Relaxed structures from a DFT study of the Si vacancy at the C core of the Frank partial of vacancy type in SiC (P63mc)

They can include metastable forms and reference structures, such as a clean host or a free molecule. Learned potentials proposed many of the starting structures, and made any amorphous part.

The defect in the dipole's cell (C360Si359), relaxed in r2SCAN:
719
Lattice="15.9459 -19.0004 0.0069 16.0182 19.0004 0.1043 0 0 12.3107" pbc="T T T"
C 15.935 -9.069 0.031
Si 19.478 -8.442 0.049
C 21.259 -9.012 0.052
C 19.478 -6.552 0.071
C 14.185 -6.471 0.05
Si 15.972 -5.917 0.068
Si 21.232 -5.871 0.074
C 16.008 -4.044 0.104
C 21.244 -4.003 0.094
C 10.666 -3.696 0.071
Si 17.774 -3.432 0.11
Si 12.466 -3.235 0.106
C 17.84 -1.557 0.149
C 9.377 2.64 0.125
Si 10.855 3.815 0.143
Si 21.254 3.987 0.145
Si 16.044 4.069 0.148
C 10.744 5.649 0.108
Si 7.16 5.696 0.07
C 21.284 5.848 0.105
C 16.026 5.942 0.119
Si 12.498 6.406 0.113
Si 17.784 6.575 0.113
C 7.145 7.62 0.064
C 12.487 8.275 0.093
C 17.778 8.466 0.089
Si 10.673 8.684 0.084
Si 16.003 9.087 0.089
C 10.667 10.566 0.064
C 12.48 -1.357 0.187
Si 16.094 -0.919 0.159
Si 21.345 -0.916 0.15
Si 10.662 -0.587 0.238
C 16.093 0.946 0.188
C 10.645 1.295 0.211
Si 14.355 1.578 0.196
Si 19.53 1.552 0.219
C 14.304 3.437 0.155
C 19.497 3.422 0.153
C 21.267 0.914 0.303
Si 6.43 0.22 1.247
C 25.257 0.457 1.347
C 7.977 -3.343 1.43
C 2.626 -2.907 1.449
Si 4.457 -2.321 1.427
C 4.528 -0.373 1.359
Si 0.8 0.321 1.429
C 16.801 -16.756 1.471
C 18.636 -14.209 1.521
C 13.242 -14.037 1.502
Si 15.042 -13.488 1.514
Si 20.429 -13.537 1.545
C 15.048 -11.568 1.543
C 9.737 -11.1 1.519
Si 13.292 -10.818 1.537
C 7.945 -8.393 1.504
Si 11.513 -8.139 1.54
C 6.155 -5.69 1.482
Si 7.96 -5.241 1.471
Si 24.219 -1.105 1.539
C 30.898 -0.306 1.54
Si 27.187 0.53 1.48
C 6.442 2.238 1.47
Si 2.691 2.869 1.47
C 20.412 -11.605 1.572
Si 18.617 -11.003 1.562
C 18.601 -9.101 1.581
C 13.266 -8.923 1.554
C 23.928 -8.758 1.598
Si 16.831 -8.454 1.576
Si 22.122 -8.316 1.595
C 16.837 -6.562 1.601
C 22.115 -6.445 1.61
C 11.508 -6.254 1.557
Si 18.605 -5.938 1.612
Si 13.32 -5.798 1.581
Si 23.862 -5.715 1.6
C 18.632 -4.062 1.64
C 13.357 -3.933 1.617
C 23.837 -3.894 1.598
Si 15.146 -3.392 1.641
Si 20.384 -3.406 1.641
Si 9.79 -3.003 1.611
Si 25.49 -2.977 1.593
C 29.108 -2.931 1.568
C 27.372 2.519 1.563
Si 29.196 3.026 1.576
Si 8.212 3.134 1.58
Si 23.883 3.797 1.576
C 8.106 5.118 1.578
C 23.94 5.643 1.589
Si 25.762 6.002 1.602
Si 9.81 6.093 1.636
Si 20.424 6.505 1.643
C 9.81 7.98 1.624
Si 7.996 8.36 1.598
C 15.137 8.436 1.633
C 20.424 8.387 1.622
Si 23.999 8.719 1.61
Si 13.342 8.955 1.63
Si 18.662 9.076 1.625
C 13.324 10.851 1.608
C 18.643 10.972 1.606
Si 11.513 11.302 1.601
Si 22.2 11.405 1.605
Si 16.861 11.635 1.605
C 11.495 13.217 1.589
C 16.839 13.556 1.585
Si 13.216 14.091 1.581
Si 18.636 14.168 1.58
Si 14.972 16.755 1.557
C 15.205 -1.524 1.68
C 20.471 -1.544 1.681
Si 13.458 -0.872 1.698
Si 18.709 -0.934 1.689
C 18.678 0.93 1.746
C 13.462 0.968 1.713
Si 16.94 1.57 1.722
C 11.725 3.397 1.725
C 16.901 3.446 1.691
C 22.098 3.356 1.688
Si 13.447 4.021 1.703
Si 18.647 4.057 1.687
C 13.399 5.868 1.661
C 18.65 5.933 1.656
Si 15.147 6.553 1.657
C 9.811 -1.149 1.821
Si 11.704 1.59 1.754
Si 22.163 1.511 1.881
C 8.652 -0.287 2.362
C 7.232 -0.672 2.71
Si 24.479 1.272 2.833
Si 7.126 -2.589 2.934
Si 3.583 0.293 2.921
C 14.051 -16.692 3.006
Si 15.888 -16.1 3.015
C 15.926 -14.174 3.048
Si 12.391 -13.297 3.045
Si 8.847 -7.855 3.044
C 8.825 -5.958 3.026
Si 5.293 -4.977 3.014
C 5.308 -3.053 2.981
C 1.728 -0.329 2.958
C 28.061 -0.269 3.042
C 3.623 2.225 2.995
Si 5.458 2.889 3.015
Si 17.728 -13.561 3.062
C 17.725 -11.64 3.094
C 12.391 -11.382 3.071
Si 15.949 -10.967 3.087
Si 21.282 -10.908 3.115
Si 10.643 -10.568 3.061
C 15.935 -9.068 3.107
C 21.26 -9.013 3.128
C 10.602 -8.676 3.072
Si 14.176 -8.353 3.097
Si 19.478 -8.443 3.126
Si 24.799 -8.046 3.139
C 19.478 -6.552 3.148
C 14.182 -6.467 3.118
C 24.797 -6.173 3.138
Si 15.971 -5.918 3.14
Si 10.649 -5.565 3.097
Si 26.518 -5.267 3.135
C 10.687 -3.697 3.146
Si 22.982 -3.32 3.136
C 26.487 -3.336 3.129
Si 28.155 -2.332 3.101
C 23.143 -1.423 3.11
Si 29.966 0.356 3.075
C 24.704 3.09 3.094
Si 26.55 3.324 3.112
C 5.415 4.848 3.07
C 26.61 5.246 3.136
Si 7.163 5.688 3.111
Si 23.082 6.325 3.14
C 7.149 7.615 3.123
C 23.082 8.199 3.147
C 10.666 10.565 3.141
C 21.303 10.838 3.147
C 15.978 10.986 3.148
Si 14.178 11.558 3.143
Si 19.534 11.576 3.144
C 14.146 13.498 3.124
C 19.513 13.488 3.124
Si 15.927 14.189 3.12
C 15.901 16.117 3.099
Si 17.727 16.746 3.089
Si 21.232 -5.871 3.151
C 16.007 -4.045 3.172
C 21.243 -4.003 3.171
Si 17.774 -3.433 3.182
Si 12.523 -3.315 3.179
C 17.838 -1.558 3.218
Si 16.09 -0.926 3.222
Si 21.344 -0.916 3.226
C 16.081 0.939 3.248
C 9.025 2.866 3.223
C 14.31 3.425 3.24
C 19.497 3.421 3.23
Si 10.757 3.779 3.24
Si 21.254 3.986 3.222
Si 16.045 4.064 3.229
C 10.707 5.628 3.197
C 21.284 5.847 3.183
C 16.024 5.937 3.199
Si 12.476 6.392 3.194
Si 17.782 6.573 3.192
C 12.479 8.266 3.172
C 17.777 8.465 3.169
Si 10.668 8.684 3.161
Si 21.326 8.95 3.157
Si 16.001 9.084 3.169
C 12.646 -1.49 3.256
Si 10.936 -0.849 3.303
C 11.01 0.936 3.342
Si 14.338 1.567 3.255
Si 19.529 1.55 3.294
C 21.267 0.914 3.379
Si 9.201 1.037 3.502
Si 6.326 0.187 4.329
C 4.481 -0.379 4.44
C 25.256 0.457 4.425
C 16.8 -16.756 4.547
C 7.983 -3.34 4.504
C 2.617 -2.912 4.529
Si 4.441 -2.33 4.507
Si 0.797 0.321 4.506
Si 2.689 2.869 4.545
C 18.638 -14.208 4.596
C 13.243 -14.037 4.579
Si 15.044 -13.489 4.592
Si 20.431 -13.532 4.62
C 15.05 -11.569 4.621
C 20.415 -11.6 4.648
C 9.737 -11.1 4.597
Si 18.618 -11.002 4.638
Si 13.293 -10.818 4.614
C 13.268 -8.923 4.631
C 7.946 -8.393 4.582
Si 11.514 -8.143 4.617
C 11.512 -6.259 4.635
C 6.157 -5.689 4.56
Si 7.963 -5.24 4.551
C 29.107 -2.932 4.645
Si 24.218 -1.105 4.617
C 30.897 -0.306 4.617
Si 27.187 0.53 4.558
C 6.367 2.263 4.559
C 27.373 2.519 4.641
Si 14.97 16.755 4.635
C 18.6 -9.1 4.658
C 23.925 -8.757 4.674
Si 16.83 -8.454 4.653
Si 22.119 -8.314 4.672
C 16.835 -6.562 4.677
C 22.113 -6.444 4.687
Si 18.603 -5.937 4.688
Si 13.329 -5.82 4.666
Si 23.861 -5.715 4.678
C 18.63 -4.062 4.715
C 13.38 -3.97 4.71
C 23.836 -3.894 4.676
Si 15.164 -3.408 4.723
Si 20.383 -3.407 4.717
Si 9.8 -3.009 4.691
Si 25.489 -2.977 4.67
Si 29.197 3.026 4.654
Si 8.051 3.303 4.712
Si 23.883 3.796 4.654
C 8.048 5.211 4.693
C 23.941 5.643 4.666
C 13.384 5.851 4.737
C 18.65 5.93 4.734
Si 25.762 6.002 4.68
Si 9.79 6.106 4.723
Si 15.138 6.543 4.733
Si 20.423 6.504 4.721
C 9.806 7.987 4.705
Si 7.99 8.361 4.675
C 15.131 8.429 4.711
C 20.424 8.386 4.701
Si 23.999 8.719 4.688
Si 13.338 8.95 4.707
Si 18.662 9.074 4.704
C 13.323 10.848 4.685
C 18.642 10.971 4.688
Si 11.512 11.302 4.678
Si 22.201 11.405 4.683
Si 16.859 11.633 4.683
C 11.494 13.216 4.667
C 16.836 13.554 4.664
Si 13.215 14.091 4.659
Si 18.632 14.164 4.658
C 15.25 -1.544 4.767
C 20.471 -1.545 4.757
Si 13.522 -0.904 4.79
Si 18.708 -0.937 4.763
C 13.545 0.937 4.817
C 18.675 0.928 4.818
Si 16.935 1.564 4.793
C 11.691 3.332 4.78
C 16.903 3.441 4.768
C 22.098 3.355 4.765
Si 13.421 4.001 4.769
Si 18.648 4.054 4.765
C 9.929 -1.173 4.886
Si 11.807 1.516 4.863
Si 22.161 1.51 4.958
C 8.748 -0.079 5.169
C 7.28 -0.576 5.713
Si 24.478 1.272 5.912
Si 7.17 -2.525 5.995
C 1.719 -0.33 6.039
Si 3.564 0.294 6.007
C 14.052 -16.692 6.084
Si 15.89 -16.1 6.094
C 15.929 -14.174 6.126
Si 17.731 -13.562 6.141
Si 12.392 -13.296 6.123
C 12.392 -11.381 6.149
Si 10.643 -10.569 6.139
Si 8.848 -7.855 6.122
C 8.829 -5.957 6.104
Si 5.308 -4.958 6.091
C 5.337 -3.016 6.055
C 28.062 -0.27 6.12
C 3.601 2.227 6.081
Si 5.421 2.894 6.106
C 17.729 -11.641 6.172
Si 15.952 -10.969 6.165
Si 21.273 -10.894 6.199
C 15.938 -9.071 6.186
C 21.253 -9.004 6.207
C 10.603 -8.677 6.15
Si 14.179 -8.359 6.179
Si 19.473 -8.438 6.204
Si 24.798 -8.047 6.217
C 14.188 -6.479 6.204
C 19.473 -6.548 6.226
C 24.795 -6.175 6.216
Si 15.973 -5.923 6.222
Si 21.229 -5.87 6.229
Si 10.654 -5.569 6.175
Si 26.518 -5.268 6.212
C 21.241 -4.002 6.249
C 10.696 -3.704 6.225
Si 22.981 -3.32 6.214
C 26.487 -3.337 6.206
Si 28.155 -2.332 6.179
C 23.141 -1.423 6.188
Si 29.966 0.356 6.154
C 24.704 3.09 6.171
Si 26.55 3.323 6.189
C 5.402 4.858 6.157
C 26.61 5.246 6.214
Si 7.131 5.74 6.218
Si 23.082 6.325 6.217
C 7.136 7.647 6.218
C 23.083 8.199 6.225
C 12.476 8.262 6.249
C 17.775 8.463 6.247
Si 10.667 8.688 6.239
Si 21.327 8.951 6.235
Si 15.999 9.082 6.245
C 10.665 10.567 6.219
C 21.305 10.84 6.225
C 15.977 10.984 6.226
Si 14.177 11.557 6.22
Si 19.539 11.581 6.221
C 14.145 13.497 6.202
C 19.524 13.5 6.201
Si 15.926 14.188 6.198
C 15.899 16.116 6.178
Si 17.722 16.745 6.169
C 16.015 -4.052 6.257
Si 17.779 -3.436 6.263
Si 12.534 -3.327 6.258
C 17.853 -1.563 6.302
C 12.676 -1.502 6.338
Si 16.112 -0.93 6.31
Si 21.341 -0.917 6.304
C 16.11 0.934 6.338
Si 14.377 1.558 6.348
C 9.001 2.868 6.273
C 14.303 3.418 6.308
C 19.498 3.419 6.307
Si 10.743 3.756 6.302
Si 21.254 3.985 6.3
Si 16.041 4.06 6.302
C 10.702 5.614 6.267
C 21.284 5.846 6.261
C 16.021 5.934 6.275
Si 12.47 6.385 6.27
Si 17.781 6.571 6.269
Si 10.967 -0.862 6.387
C 11.037 0.926 6.436
Si 19.525 1.548 6.372
C 21.263 0.913 6.456
Si 9.22 1.031 6.572
Si 6.356 0.219 7.392
C 4.494 -0.366 7.511
C 25.257 0.456 7.503
C 16.798 -16.756 7.63
C 6.162 -5.681 7.636
Si 7.966 -5.23 7.625
C 7.991 -3.325 7.573
C 2.625 -2.906 7.605
Si 4.453 -2.315 7.582
Si 0.797 0.321 7.588
Si 27.188 0.53 7.636
C 6.368 2.274 7.638
Si 2.686 2.87 7.633
C 18.637 -14.208 7.68
C 13.244 -14.037 7.657
Si 15.044 -13.489 7.67
Si 20.428 -13.532 7.708
C 15.05 -11.569 7.699
C 20.414 -11.6 7.732
C 9.737 -11.1 7.675
Si 18.618 -11.002 7.719
Si 13.294 -10.818 7.693
C 18.6 -9.1 7.737
C 13.269 -8.924 7.712
Si 16.83 -8.454 7.734
C 7.947 -8.392 7.66
Si 11.515 -8.144 7.696
C 11.514 -6.262 7.714
Si 13.331 -5.822 7.749
Si 25.489 -2.978 7.748
C 29.107 -2.932 7.724
Si 24.217 -1.106 7.695
C 30.897 -0.306 7.697
C 27.373 2.519 7.718
Si 29.197 3.026 7.732
Si 23.883 3.796 7.732
C 23.94 5.643 7.744
C 11.494 13.217 7.745
C 16.84 13.556 7.74
Si 13.215 14.091 7.737
Si 18.637 14.17 7.735
Si 14.971 16.755 7.714
C 23.925 -8.756 7.758
Si 22.118 -8.313 7.752
C 16.835 -6.562 7.761
C 22.113 -6.443 7.765
Si 18.602 -5.937 7.77
Si 23.86 -5.715 7.756
C 18.63 -4.062 7.799
C 13.383 -3.972 7.794
C 23.836 -3.895 7.753
Si 15.167 -3.409 7.805
Si 20.383 -3.407 7.798
Si 9.807 -3.008 7.768
C 20.471 -1.546 7.84
Si 18.709 -0.938 7.85
Si 8.054 3.308 7.784
C 11.696 3.333 7.843
C 16.905 3.441 7.842
C 22.097 3.355 7.843
Si 13.425 4.002 7.839
Si 18.649 4.054 7.84
C 8.048 5.215 7.772
C 13.386 5.852 7.811
C 18.651 5.93 7.81
Si 25.762 6.002 7.757
Si 9.79 6.107 7.795
Si 15.139 6.544 7.809
Si 20.424 6.505 7.797
C 9.806 7.988 7.779
Si 7.989 8.364 7.764
C 15.132 8.429 7.788
C 20.424 8.387 7.777
Si 23.999 8.719 7.766
Si 13.338 8.95 7.783
Si 18.662 9.077 7.78
C 13.323 10.848 7.762
C 18.644 10.974 7.763
Si 11.512 11.302 7.757
Si 22.203 11.409 7.76
Si 16.861 11.635 7.759
C 15.259 -1.545 7.851
Si 13.534 -0.904 7.875
C 13.56 0.938 7.901
C 18.68 0.927 7.904
Si 11.825 1.519 7.944
Si 16.943 1.564 7.882
C 9.935 -1.173 7.956
Si 22.16 1.509 8.035
C 8.755 -0.071 8.215
C 7.276 -0.572 8.779
Si 24.479 1.271 8.989
C 5.341 -3.013 9.13
Si 7.172 -2.519 9.066
C 1.73 -0.328 9.119
Si 3.584 0.297 9.088
C 14.051 -16.692 9.163
Si 15.888 -16.1 9.174
C 15.927 -14.174 9.205
Si 17.728 -13.562 9.222
Si 12.391 -13.297 9.201
C 12.391 -11.382 9.227
Si 15.949 -10.968 9.244
Si 10.643 -10.568 9.217
C 10.603 -8.676 9.229
Si 8.848 -7.852 9.199
C 8.828 -5.953 9.18
Si 5.31 -4.955 9.167
C 28.062 -0.269 9.198
Si 29.966 0.356 9.233
C 3.616 2.228 9.167
Si 5.446 2.892 9.196
C 24.703 3.089 9.249
C 5.411 4.851 9.245
Si 17.73 16.748 9.247
C 17.726 -11.641 9.251
Si 21.279 -10.904 9.282
C 15.936 -9.069 9.266
C 21.258 -9.011 9.286
Si 14.177 -8.354 9.261
Si 19.477 -8.442 9.282
Si 24.799 -8.045 9.297
C 19.477 -6.551 9.305
C 14.183 -6.47 9.292
C 24.797 -6.173 9.294
Si 15.971 -5.919 9.305
Si 21.231 -5.87 9.308
Si 10.654 -5.568 9.252
Si 26.518 -5.267 9.29
C 16.008 -4.046 9.345
C 21.242 -4.003 9.328
C 10.697 -3.703 9.301
Si 17.775 -3.434 9.347
Si 12.532 -3.319 9.336
Si 22.982 -3.32 9.292
C 26.487 -3.336 9.284
Si 28.155 -2.332 9.257
C 23.143 -1.423 9.266
C 9.03 2.862 9.321
Si 26.55 3.323 9.267
C 26.61 5.246 9.292
C 10.708 5.627 9.335
Si 7.153 5.703 9.319
C 21.284 5.847 9.338
C 16.026 5.938 9.35
Si 23.082 6.326 9.295
Si 12.478 6.392 9.344
Si 17.784 6.574 9.344
C 7.145 7.624 9.31
C 23.082 8.2 9.302
C 12.479 8.267 9.326
C 17.777 8.466 9.323
Si 10.668 8.686 9.317
Si 21.327 8.952 9.312
Si 16.002 9.086 9.321
C 10.666 10.566 9.298
C 21.305 10.842 9.301
C 15.979 10.987 9.302
Si 14.178 11.559 9.297
Si 19.54 11.584 9.298
C 14.147 13.499 9.279
C 19.526 13.503 9.278
Si 15.929 14.19 9.275
C 15.903 16.118 9.255
C 17.843 -1.56 9.388
C 12.669 -1.494 9.415
Si 16.097 -0.927 9.401
Si 21.344 -0.917 9.384
C 16.102 0.938 9.428
Si 14.367 1.569 9.436
C 14.316 3.427 9.377
C 19.497 3.42 9.385
Si 10.762 3.776 9.363
Si 21.254 3.986 9.377
Si 16.049 4.065 9.375
Si 10.968 -0.851 9.456
C 11.041 0.935 9.507
C 21.267 0.914 9.536
Si 19.529 1.55 9.453
Si 9.23 1.027 9.638
Si 6.383 0.218 10.485
C 7.988 -3.328 10.649
C 4.515 -0.369 10.596
C 25.257 0.456 10.58
C 16.801 -16.756 10.708
C 13.242 -14.037 10.735
Si 15.042 -13.488 10.748
C 7.946 -8.391 10.736
C 6.16 -5.682 10.713
Si 7.964 -5.231 10.701
C 2.63 -2.905 10.683
Si 4.461 -2.315 10.661
Si 0.802 0.321 10.666
Si 27.187 0.53 10.713
C 6.416 2.251 10.727
Si 2.69 2.868 10.711
C 18.636 -14.209 10.757
Si 20.429 -13.537 10.788
C 15.048 -11.568 10.777
C 20.412 -11.604 10.811
C 9.737 -11.099 10.752
Si 18.617 -11.003 10.797
Si 13.292 -10.818 10.771
C 18.601 -9.101 10.815
C 13.266 -8.924 10.79
C 23.928 -8.757 10.835
Si 16.831 -8.454 10.811
Si 22.122 -8.315 10.829
Si 11.514 -8.14 10.774
C 16.837 -6.562 10.838
C 22.115 -6.445 10.843
C 11.509 -6.255 10.794
Si 18.604 -5.938 10.847
Si 13.321 -5.8 10.836
Si 23.862 -5.715 10.834
C 23.837 -3.894 10.831
Si 9.802 -3.014 10.843
Si 25.49 -2.977 10.826
C 29.108 -2.931 10.801
Si 24.219 -1.105 10.773
C 30.9 -0.306 10.775
C 27.372 2.519 10.796
Si 29.196 3.026 10.81
Si 23.883 3.797 10.809
C 23.94 5.643 10.821
Si 25.762 6.002 10.835
Si 7.994 8.361 10.843
Si 23.999 8.72 10.843
C 13.324 10.851 10.839
C 18.644 10.976 10.84
Si 11.513 11.302 10.834
Si 22.202 11.409 10.838
Si 16.862 11.637 10.837
C 11.495 13.217 10.822
C 16.841 13.558 10.818
Si 13.216 14.091 10.814
Si 18.639 14.172 10.813
Si 14.972 16.756 10.791
C 18.632 -4.063 10.877
C 13.358 -3.937 10.892
Si 15.148 -3.395 10.889
Si 20.384 -3.406 10.876
C 15.214 -1.528 10.942
C 20.472 -1.545 10.917
Si 18.71 -0.935 10.928
Si 8.183 3.195 10.899
C 11.736 3.394 10.892
C 16.902 3.446 10.922
C 22.097 3.356 10.921
Si 13.453 4.024 10.905
Si 18.648 4.057 10.92
C 8.095 5.146 10.88
C 13.402 5.87 10.886
C 18.651 5.933 10.888
Si 9.812 6.099 10.879
Si 20.424 6.506 10.875
Si 15.149 6.554 10.884
C 9.81 7.983 10.859
C 15.137 8.437 10.864
C 20.424 8.388 10.854
Si 13.343 8.955 10.86
Si 18.663 9.078 10.857
C 9.866 -1.166 10.985
Si 13.471 -0.871 10.973
C 18.68 0.93 10.983
C 13.512 0.967 10.991
Si 11.773 1.59 11.016
Si 16.943 1.57 10.962
C 8.689 -0.193 11.123
Si 22.163 1.51 11.114
C 7.373 -0.558 11.88
Si 24.479 1.272 12.066
C 14.051 -16.692 12.24
Si 5.311 -4.956 12.246
C 5.348 -3.011 12.21
Si 7.186 -2.526 12.155
C 1.734 -0.328 12.196
Si 3.593 0.294 12.166
C 3.624 2.225 12.239
Si 15.888 -16.1 12.25
C 15.926 -14.174 12.282
Si 17.727 -13.562 12.298
Si 12.39 -13.297 12.278
C 17.724 -11.641 12.328
C 12.39 -11.382 12.305
Si 15.949 -10.967 12.321
Si 10.643 -10.567 12.295
C 10.601 -8.675 12.306
Si 14.176 -8.354 12.335
Si 8.846 -7.853 12.276
C 8.823 -5.957 12.257
Si 10.646 -5.562 12.331
Si 28.156 -2.332 12.335
C 23.144 -1.422 12.344
C 28.062 -0.269 12.275
Si 29.966 0.356 12.309
Si 5.461 2.879 12.265
C 24.703 3.09 12.327
Si 26.55 3.323 12.345
C 5.415 4.844 12.316
C 15.903 16.118 12.332
Si 17.73 16.748 12.323
Si 21.281 -10.905 12.355
Si 24.801 -8.045 12.373
C 24.798 -6.173 12.371
Si 26.519 -5.267 12.368
Si 22.982 -3.32 12.369
C 26.488 -3.336 12.362
C 26.609 5.246 12.369
Si 23.082 6.326 12.372
C 23.083 8.2 12.38
Si 21.327 8.951 12.389
C 21.305 10.84 12.378
C 15.979 10.988 12.38
Si 14.179 11.56 12.375
Si 19.54 11.583 12.376
C 14.147 13.499 12.356
C 19.527 13.503 12.356
Si 15.928 14.19 12.353
